Relaxed structures from a DFT study of interstitial Mg at the Frank partial of interstitial type in Si (Fd-3m)

They can include metastable forms and reference structures, such as a clean host or a free molecule. Learned potentials proposed many of the starting structures, and made any amorphous part.

The defect in the dipole's cell (MgSi624, charge -2), relaxed in r2SCAN:
625
Lattice="20.0514 -20.3168 -0.0005 20.2121 20.3168 -0.0013 0 0 15.3992" pbc="T T T"
Si 25.351 -12.395 0.02
Si 18.627 -9.757 0.019
Si 14.092 -9.149 0.005
Si 20.878 -9.015 0.039
Si 14.125 -6.757 0.044
Si 25.559 6.769 0.041
Si 18.805 9.021 0.035
Si 25.595 9.16 0.002
Si 21.057 9.765 0.015
Si 14.339 12.406 0.017
Si 25.366 -10.051 0.059
Si 27.654 -9.521 0.101
Si 27.64 -7.139 0.114
Si 20.904 -6.664 0.078
Si 29.921 -6.592 0.14
Si 23.182 -5.981 0.097
Si 16.356 -5.889 0.068
Si 23.212 -3.605 0.136
Si 16.376 -3.511 0.118
Si 11.804 -2.801 0.119
Si 18.649 -2.735 0.128
Si 21.029 2.746 0.126
Si 27.873 2.808 0.118
Si 23.305 3.521 0.117
Si 16.45 3.609 0.139
Si 23.328 5.9 0.065
Si 16.495 5.985 0.098
Si 9.774 6.564 0.131
Si 18.775 6.67 0.076
Si 12.04 7.144 0.119
Si 12.033 9.526 0.103
Si 14.319 10.061 0.057
Si 29.871 -4.188 0.192
Si 25.489 -2.894 0.157
Si 18.703 -0.364 0.191
Si 20.974 0.375 0.188
Si 14.165 2.9 0.167
Si 9.758 4.167 0.177
Si 25.486 -0.474 0.267
Si 14.178 0.482 0.28
Si 11.921 -0.29 0.424
Si 27.739 0.288 0.398
Mg 30.959 -1.949 1.53
Si 8.308 -1.342 1.472
Si 31.368 1.346 1.516
Si 6.021 -1.141 1.596
Si 33.781 -1.094 1.641
Si 33.658 1.166 1.621
Si 19.747 -19.148 1.749
Si 35.874 -1.957 1.733
Si 5.956 1.121 1.654
Si 3.847 1.953 1.737
Si 37.812 1.983 1.734
Si 22.097 18.343 1.728
Si 19.95 19.157 1.745
Si 17.545 -15.991 1.838
Si 6.407 -4.779 1.837
Si 8.521 -3.639 1.84
Si 33.283 4.793 1.841
Si 19.947 15.211 1.846
Si 22.144 16 1.83
Si 24.113 -16.063 1.868
Si 19.742 -15.205 1.855
Si 26.437 -13.253 1.945
Si 13.05 -13.196 1.871
Si 19.734 -12.873 1.899
Si 15.236 -12.221 1.89
Si 21.971 -12.151 1.919
Si 15.248 -9.861 1.927
Si 10.795 -9.565 1.892
Si 17.479 -9.014 1.948
Si 10.868 -7.193 1.887
Si 33.321 -4.724 1.885
Si 35.623 -4.252 1.855
Si 31.17 3.655 1.853
Si 6.359 4.738 1.897
Si 28.819 7.203 1.889
Si 22.207 9.024 1.943
Si 28.895 9.575 1.891
Si 24.439 9.873 1.923
Si 17.714 12.154 1.913
Si 24.453 12.233 1.884
Si 19.951 12.879 1.892
Si 26.639 13.209 1.865
Si 13.248 13.262 1.939
Si 28.735 -10.44 2.03
Si 21.989 -9.817 1.961
Si 24.265 -9.199 1.987
Si 24.277 -6.841 2.02
Si 17.503 -6.651 1.989
Si 26.556 -6.241 2.04
Si 12.972 -6.012 1.972
Si 19.765 -5.883 2.007
Si 12.973 -3.582 2.035
Si 19.797 -3.519 2.05
Si 24.456 2.736 2.05
Si 19.88 3.529 2.048
Si 26.708 3.594 2.032
Si 19.917 5.893 2.004
Si 26.714 6.024 1.969
Si 13.107 6.21 2.047
Si 22.18 6.662 1.986
Si 15.387 6.831 2.019
Si 8.69 7.499 2.04
Si 15.41 9.195 1.983
Si 17.689 9.818 1.957
Si 10.952 10.439 2.034
Si 31.002 -7.505 2.052
Si 26.487 -3.848 2.098
Si 22.081 -2.792 2.068
Si 15.226 -2.724 2.051
Si 22.113 -0.417 2.12
Si 17.568 0.428 2.124
Si 17.594 2.803 2.067
Si 10.791 3.158 2.136
Si 13.069 3.805 2.083
Si 28.734 -3.24 2.207
Si 15.306 -0.332 2.178
Si 24.375 0.346 2.172
Si 28.733 -0.734 2.421
Si 10.882 0.722 2.424
Si 8.833 -0.069 3.334
Si 30.814 0.104 3.408
Si 5.046 -1.937 3.543
Si 32.582 -1.552 3.6
Si 2.892 -1.165 3.643
Si 7.157 1.593 3.573
Si 34.659 1.953 3.559
Si 20.761 -18.344 3.679
Si 36.853 -1.138 3.661
Si 2.847 1.15 3.661
Si 36.811 1.176 3.651
Si 18.938 18.352 3.675
Si 20.823 -16.001 3.775
Si 23.041 -15.264 3.796
Si 16.448 -15.221 3.77
Si 16.405 -12.897 3.811
Si 23.068 -12.95 3.841
Si 18.622 -12.097 3.828
Si 11.941 -10.223 3.818
Si 9.718 -6.54 3.801
Si 5.202 -4.227 3.752
Si 9.748 -4.154 3.787
Si 32.224 -3.856 3.805
Si 7.444 3.879 3.819
Si 29.941 4.168 3.8
Si 34.488 4.243 3.759
Si 29.971 6.554 3.805
Si 32.091 7.732 3.799
Si 27.748 10.234 3.816
Si 21.066 12.107 3.821
Si 27.81 12.597 3.794
Si 23.283 12.908 3.804
Si 16.619 12.956 3.834
Si 23.243 15.232 3.761
Si 16.645 15.27 3.787
Si 18.865 16.008 3.765
Si 25.351 -12.395 3.871
Si 25.364 -10.051 3.91
Si 18.628 -9.756 3.87
Si 14.093 -9.148 3.855
Si 20.879 -9.013 3.89
Si 14.125 -6.756 3.893
Si 20.905 -6.662 3.93
Si 16.357 -5.889 3.918
Si 23.328 5.901 3.915
Si 16.495 5.985 3.948
Si 18.775 6.67 3.926
Si 25.561 6.768 3.891
Si 18.805 9.021 3.885
Si 25.595 9.159 3.851
Si 21.057 9.765 3.865
Si 14.318 10.06 3.905
Si 14.337 12.405 3.865
Si 27.651 -9.521 3.952
Si 27.641 -7.138 3.971
Si 29.911 -6.567 3.989
Si 23.183 -5.978 3.951
Si 23.208 -3.6 3.999
Si 16.376 -3.51 3.969
Si 25.48 -2.884 4.044
Si 11.805 -2.802 3.969
Si 18.649 -2.735 3.979
Si 18.706 -0.364 4.04
Si 20.978 0.375 4.039
Si 21.031 2.746 3.976
Si 27.878 2.828 3.971
Si 14.165 2.9 4.017
Si 23.305 3.522 3.968
Si 16.45 3.61 3.989
Si 9.757 4.166 4.027
Si 9.774 6.563 3.981
Si 12.04 7.143 3.97
Si 12.034 9.524 3.956
Si 29.9 -4.17 4.062
Si 25.496 -0.466 4.128
Si 14.178 0.482 4.13
Si 11.921 -0.29 4.274
Si 27.758 0.32 4.293
Si 8.311 -1.342 5.321
Si 6.024 -1.141 5.444
Si 31.408 1.381 5.384
Si 5.957 1.12 5.504
Si 33.688 1.172 5.466
Si 19.749 -19.148 5.601
Si 35.855 -1.952 5.582
Si 33.757 -1.089 5.55
Si 3.847 1.952 5.587
Si 37.815 1.984 5.587
Si 22.098 18.343 5.577
Si 19.951 19.156 5.595
Si 24.114 -16.064 5.718
Si 17.546 -15.99 5.688
Si 19.744 -15.202 5.705
Si 13.052 -13.19 5.722
Si 19.738 -12.87 5.749
Si 15.237 -12.218 5.741
Si 10.794 -9.564 5.742
Si 10.868 -7.193 5.736
Si 6.409 -4.78 5.686
Si 33.317 -4.726 5.739
Si 35.618 -4.25 5.707
Si 8.523 -3.639 5.689
Si 31.168 3.675 5.71
Si 6.359 4.737 5.747
Si 33.285 4.801 5.695
Si 28.818 7.206 5.739
Si 28.894 9.577 5.741
Si 24.454 12.232 5.733
Si 19.95 12.879 5.742
Si 26.639 13.208 5.714
Si 19.945 15.211 5.695
Si 22.143 15.999 5.679
Si 26.437 -13.254 5.795
Si 21.975 -12.145 5.77
Si 15.249 -9.859 5.777
Si 21.996 -9.81 5.811
Si 24.274 -9.185 5.837
Si 17.48 -9.013 5.798
Si 17.503 -6.651 5.839
Si 12.973 -6.012 5.821
Si 26.713 6.026 5.822
Si 22.181 6.662 5.836
Si 22.207 9.024 5.793
Si 15.41 9.195 5.832
Si 17.688 9.819 5.807
Si 24.439 9.873 5.773
Si 17.713 12.154 5.763
Si 13.244 13.261 5.786
Si 28.734 -10.441 5.88
Si 30.994 -7.498 5.898
Si 24.294 -6.822 5.872
Si 26.576 -6.203 5.896
Si 19.765 -5.882 5.859
Si 26.602 -3.798 5.941
Si 12.973 -3.582 5.885
Si 19.793 -3.519 5.904
Si 22.075 -2.793 5.926
Si 15.226 -2.724 5.901
Si 24.456 2.737 5.901
Si 17.594 2.803 5.916
Si 19.881 3.529 5.897
Si 26.708 3.598 5.889
Si 13.069 3.804 5.933
Si 19.918 5.893 5.854
Si 13.106 6.209 5.897
Si 15.386 6.831 5.869
Si 8.69 7.498 5.89
Si 10.95 10.442 5.884
Si 28.876 -3.142 6.008
Si 22.113 -0.417 5.972
Si 15.306 -0.332 6.027
Si 24.376 0.345 6.028
Si 17.569 0.427 5.973
Si 10.791 3.157 5.986
Si 28.807 -0.71 6.28
Si 10.881 0.721 6.274
Si 8.832 -0.07 7.184
Si 30.847 0.086 7.212
Si 5.051 -1.937 7.391
Si 32.511 -1.585 7.428
Si 7.157 1.592 7.424
Si 34.661 1.956 7.415
Si 20.763 -18.344 7.53
Si 2.898 -1.165 7.49
Si 36.85 -1.142 7.51
Si 2.849 1.15 7.512
Si 36.811 1.173 7.503
Si 18.937 18.351 7.522
Si 20.824 -16 7.624
Si 23.042 -15.264 7.646
Si 16.45 -15.219 7.619
Si 5.203 -4.228 7.601
Si 9.747 -4.155 7.638
Si 34.489 4.246 7.611
Si 32.089 7.733 7.649
Si 27.809 12.597 7.645
Si 23.245 15.231 7.608
Si 16.644 15.272 7.637
Si 18.865 16.008 7.615
Si 16.406 -12.896 7.661
Si 23.069 -12.95 7.691
Si 25.35 -12.394 7.72
Si 18.624 -12.096 7.678
Si 11.94 -10.222 7.669
Si 18.63 -9.754 7.719
Si 14.092 -9.148 7.705
Si 20.881 -9.011 7.739
Si 14.125 -6.757 7.743
Si 9.718 -6.541 7.652
Si 32.229 -3.872 7.664
Si 7.444 3.878 7.668
Si 29.932 4.174 7.653
Si 29.967 6.557 7.657
Si 25.56 6.77 7.743
Si 18.805 9.021 7.734
Si 25.595 9.161 7.702
Si 21.057 9.765 7.714
Si 27.749 10.234 7.667
Si 21.067 12.106 7.67
Si 14.335 12.405 7.713
Si 23.284 12.908 7.653
Si 16.617 12.958 7.684
Si 25.365 -10.05 7.759
Si 27.65 -9.521 7.802
Si 27.643 -7.138 7.818
Si 20.908 -6.66 7.779
Si 29.908 -6.557 7.836
Si 23.187 -5.975 7.8
Si 16.356 -5.889 7.768
Si 23.227 -3.599 7.843
Si 16.374 -3.51 7.82
Si 11.805 -2.802 7.819
Si 18.646 -2.735 7.831
Si 21.03 2.747 7.827
Si 27.878 2.815 7.822
Si 23.305 3.523 7.819
Si 16.45 3.609 7.838
Si 23.328 5.901 7.766
Si 16.495 5.985 7.797
Si 9.774 6.562 7.83
Si 18.775 6.67 7.775
Si 12.039 7.143 7.819
Si 12.034 9.525 7.804
Si 14.318 10.06 7.754
Si 29.916 -4.161 7.891
Si 25.509 -2.888 7.874
Si 18.703 -0.364 7.891
Si 20.974 0.376 7.888
Si 14.165 2.899 7.867
Si 9.757 4.165 7.876
Si 25.503 -0.471 7.98
Si 14.178 0.481 7.979
Si 11.921 -0.291 8.123
Si 27.759 0.303 8.127
Si 8.309 -1.343 9.172
Si 31.377 1.355 9.198
Si 6.022 -1.142 9.296
Si 33.739 -1.109 9.337
Si 33.664 1.153 9.305
Si 35.846 -1.948 9.431
Si 5.957 1.12 9.354
Si 3.847 1.952 9.438
Si 37.816 1.983 9.437
Si 22.105 18.342 9.422
Si 19.961 19.157 9.437
Si 19.75 -19.148 9.451
Si 17.548 -15.99 9.537
Si 6.408 -4.78 9.536
Si 8.522 -3.639 9.539
Si 31.164 3.654 9.55
Si 33.278 4.794 9.542
Si 19.95 15.21 9.542
Si 22.147 15.999 9.526
Si 24.114 -16.064 9.568
Si 19.745 -15.202 9.554
Si 26.437 -13.253 9.644
Si 13.048 -13.195 9.571
Si 19.738 -12.87 9.599
Si 15.235 -12.221 9.59
Si 21.976 -12.145 9.619
Si 15.248 -9.862 9.627
Si 10.794 -9.564 9.593
Si 17.479 -9.014 9.648
Si 10.867 -7.193 9.587
Si 33.325 -4.733 9.587
Si 35.623 -4.248 9.559
Si 6.359 4.738 9.597
Si 28.818 7.205 9.593
Si 22.206 9.025 9.643
Si 28.895 9.576 9.593
Si 24.438 9.874 9.623
Si 17.714 12.153 9.611
Si 24.453 12.234 9.583
Si 19.951 12.878 9.59
Si 26.639 13.209 9.565
Si 13.247 13.258 9.639
Si 28.735 -10.442 9.729
Si 21.997 -9.81 9.661
Si 24.275 -9.185 9.686
Si 30.995 -7.495 9.743
Si 24.296 -6.822 9.721
Si 17.503 -6.651 9.689
Si 26.577 -6.204 9.745
Si 12.972 -6.012 9.672
Si 19.766 -5.883 9.707
Si 12.971 -3.582 9.735
Si 19.799 -3.519 9.75
Si 19.879 3.53 9.747
Si 26.709 3.594 9.737
Si 19.917 5.893 9.704
Si 26.713 6.024 9.671
Si 13.107 6.207 9.746
Si 22.18 6.662 9.686
Si 15.386 6.831 9.718
Si 8.69 7.498 9.74
Si 15.411 9.195 9.681
Si 17.689 9.818 9.656
Si 10.95 10.445 9.731
Si 26.609 -3.799 9.787
Si 22.084 -2.793 9.769
Si 15.223 -2.724 9.751
Si 22.111 -0.417 9.819
Si 17.565 0.428 9.822
Si 24.456 2.735 9.75
Si 17.593 2.803 9.766
Si 10.791 3.156 9.836
Si 13.069 3.803 9.782
Si 28.886 -3.15 9.852
Si 15.304 -0.332 9.877
Si 24.373 0.342 9.875
Si 28.799 -0.713 10.13
Si 10.882 0.72 10.123
Si 8.833 -0.071 11.034
Si 30.844 0.075 11.055
Si 5.048 -1.937 11.242
Si 32.518 -1.59 11.235
Si 34.646 1.952 11.248
Si 2.893 -1.165 11.342
Si 36.872 -1.141 11.34
Si 36.801 1.174 11.348
Si 7.158 1.592 11.273
Si 20.761 -18.344 11.381
Si 2.848 1.149 11.363
Si 18.954 18.35 11.363
Si 20.823 -16.001 11.474
Si 23.042 -15.264 11.496
Si 16.448 -15.221 11.468
Si 16.405 -12.898 11.511
Si 23.069 -12.95 11.541
Si 18.623 -12.097 11.527
Si 11.939 -10.224 11.519
Si 9.717 -6.541 11.502
Si 5.202 -4.227 11.451
Si 9.746 -4.154 11.488
Si 32.233 -3.872 11.503
Si 7.444 3.879 11.518
Si 29.94 4.159 11.501
Si 34.488 4.242 11.455
Si 29.97 6.547 11.507
Si 32.089 7.73 11.5
Si 27.748 10.234 11.518
Si 21.066 12.107 11.52
Si 27.809 12.597 11.495
Si 23.283 12.909 11.504
Si 16.621 12.955 11.532
Si 23.244 15.232 11.459
Si 16.657 15.268 11.48
Si 18.875 16.008 11.462
Si 25.35 -12.395 11.57
Si 25.366 -10.051 11.609
Si 18.629 -9.755 11.569
Si 14.092 -9.149 11.555
Si 20.88 -9.012 11.589
Si 14.124 -6.758 11.593
Si 20.907 -6.661 11.628
Si 23.187 -5.976 11.649
Si 16.355 -5.89 11.617
Si 23.327 5.9 11.615
Si 16.495 5.986 11.647
Si 18.775 6.67 11.625
Si 25.559 6.769 11.592
Si 18.805 9.021 11.585
Si 25.595 9.161 11.552
Si 21.057 9.766 11.564
Si 14.319 10.058 11.605
Si 14.339 12.403 11.562
Si 27.652 -9.523 11.651
Si 27.644 -7.141 11.666
Si 29.911 -6.561 11.686
Si 29.921 -4.164 11.741
Si 23.227 -3.601 11.69
Si 16.374 -3.511 11.668
Si 25.511 -2.891 11.72
Si 11.803 -2.802 11.669
Si 18.647 -2.736 11.677
Si 18.701 -0.365 11.738
Si 20.971 0.375 11.735
Si 21.029 2.746 11.675
Si 27.877 2.809 11.671
Si 14.165 2.9 11.717
Si 23.304 3.521 11.667
Si 16.45 3.61 11.688
Si 9.758 4.165 11.725
Si 9.775 6.562 11.68
Si 12.041 7.142 11.667
Si 12.034 9.524 11.65
Si 25.498 -0.472 11.826
Si 14.177 0.482 11.83
Si 11.921 -0.29 11.973
Si 27.754 0.299 11.977
Si 8.308 -1.343 13.022
Si 31.376 1.345 13.047
Si 6.021 -1.141 13.146
Si 33.811 -1.096 13.088
Si 5.958 1.121 13.204
Si 33.665 1.164 13.154
Si 19.743 -19.148 13.3
Si 35.895 -1.957 13.266
Si 3.848 1.952 13.287
Si 37.806 1.982 13.285
Si 22.099 18.343 13.276
Si 19.953 19.157 13.291
Si 24.114 -16.063 13.418
Si 17.545 -15.991 13.387
Si 19.743 -15.203 13.404
Si 13.05 -13.197 13.421
Si 19.736 -12.871 13.448
Si 15.235 -12.222 13.44
Si 10.794 -9.565 13.443
Si 10.868 -7.194 13.437
Si 6.407 -4.779 13.387
Si 33.346 -4.735 13.407
Si 35.64 -4.251 13.402
Si 8.521 -3.639 13.39
Si 31.17 3.648 13.405
Si 6.36 4.738 13.447
Si 33.281 4.792 13.39
Si 28.819 7.201 13.44
Si 28.895 9.573 13.442
Si 24.453 12.233 13.433
Si 19.951 12.879 13.441
Si 26.638 13.209 13.415
Si 19.95 15.211 13.395
Si 22.146 16 13.378
Si 26.438 -13.253 13.493
Si 21.974 -12.146 13.469
Si 15.248 -9.862 13.476
Si 21.996 -9.811 13.51
Si 24.274 -9.187 13.536
Si 17.478 -9.015 13.497
Si 17.502 -6.652 13.538
Si 12.972 -6.012 13.521
Si 26.712 6.023 13.52
Si 22.18 6.662 13.536
Si 22.207 9.025 13.493
Si 15.411 9.195 13.533
Si 17.689 9.818 13.507
Si 24.438 9.874 13.473
Si 17.715 12.154 13.461
Si 13.251 13.256 13.488
Si 28.737 -10.443 13.578
Si 31.003 -7.503 13.587
Si 24.294 -6.825 13.57
Si 26.576 -6.207 13.588
Si 19.764 -5.884 13.556
Si 26.603 -3.807 13.636
Si 12.973 -3.582 13.585
Si 19.795 -3.52 13.597
Si 22.077 -2.794 13.613
Si 15.225 -2.724 13.6
Si 24.455 2.732 13.599
Si 17.593 2.803 13.616
Si 19.88 3.53 13.597
Si 26.707 3.593 13.584
Si 13.069 3.805 13.632
Si 19.917 5.893 13.554
Si 13.107 6.209 13.596
Si 15.386 6.831 13.57
Si 8.691 7.498 13.589
Si 10.953 10.441 13.578
Si 28.877 -3.149 13.699
Si 22.104 -0.418 13.666
Si 15.305 -0.332 13.727
Si 24.363 0.339 13.718
Si 17.567 0.428 13.672
Si 10.791 3.157 13.686
Si 28.821 -0.725 13.966
Si 10.881 0.722 13.974
Si 8.832 -0.07 14.884
Si 30.877 0.045 14.914
Si 32.671 -1.577 15.02
Si 5.046 -1.936 15.093
Si 7.158 1.593 15.123
Si 34.639 1.945 15.108
Si 20.761 -18.345 15.228
Si 2.892 -1.165 15.192
Si 36.857 -1.139 15.204
Si 2.847 1.15 15.211
Si 36.797 1.175 15.201
Si 18.942 18.352 15.221
Si 20.822 -16.001 15.324
Si 23.041 -15.264 15.345
Si 16.447 -15.224 15.318
Si 5.201 -4.227 15.302
Si 9.746 -4.154 15.338
Si 32.238 -3.887 15.331
Si 29.937 4.158 15.349
Si 34.488 4.238 15.305
Si 32.09 7.729 15.349
Si 27.809 12.597 15.344
Si 23.243 15.232 15.31
Si 16.653 15.27 15.335
Si 18.871 16.009 15.314
Si 16.404 -12.899 15.36
Si 23.069 -12.95 15.39
Si 18.621 -12.099 15.377
Si 11.941 -10.224 15.368
Si 9.718 -6.541 15.352
Si 7.444 3.88 15.368
Si 29.971 6.547 15.356
Si 27.748 10.234 15.366
Si 21.066 12.107 15.37
Si 23.283 12.909 15.354
Si 16.622 12.956 15.383
